Relaxed crystal structures

BaMg2Sb2 (Pnma), relaxed in r2SCAN+rVV10:
{"group": "Pnma", "cell": {"a": 11.252, "b": 4.649, "c": 11.99}, "sites": [["Ba", "4c", 0.2522, 0.25, 0.3159], ["Mg", "4c", 0.0475, 0.25, 0.6008], ["Mg", "4c", 0.0876, 0.25, 0.0485], ["Sb", "4c", 0.4838, 0.25, 0.6705], ["Sb", "4c", 0.3347, 0.25, 0.0285]]}

Ba2MgSb2 (Pnma), relaxed in r2SCAN+rVV10:
{"group": "Pnma", "cell": {"a": 8.358, "b": 4.933, "c": 18.601}, "sites": [["Ba", "4c", 0.7254, 0.25, 0.5472], ["Ba", "4c", 0.0426, 0.25, 0.7177], ["Mg", "4c", 0.6044, 0.25, 0.3418], ["Sb", "4c", 0.2513, 0.25, 0.3109], ["Sb", "4c", 0.3178, 0.25, 0.5846]]}

Ca3Sb2 (Pnma), relaxed in r2SCAN+rVV10:
{"group": "Pnma", "cell": {"a": 12.186, "b": 4.558, "c": 11.553}, "sites": [["Sb", "4c", 0.9934, 0.25, 0.3095], ["Sb", "4c", 0.305, 0.25, 0.5017], ["Ca", "4c", 0.0455, 0.25, 0.8744], ["Ca", "4c", 0.8851, 0.25, 0.5544], ["Ca", "4c", 0.229, 0.25, 0.1994]]}

Ca3Sb2 (Pnma), relaxed in r2SCAN+rVV10:
{"group": "Pnma", "cell": {"a": 8.032, "b": 4.618, "c": 17.163}, "sites": [["Sb", "4c", 0.1518, 0.25, 0.1989], ["Sb", "4c", 0.2673, 0.25, 0.9543], ["Ca", "4c", 0.0163, 0.25, 0.3922], ["Ca", "4c", 0.1409, 0.25, 0.7808], ["Ca", "4c", 0.3642, 0.25, 0.5629]]}
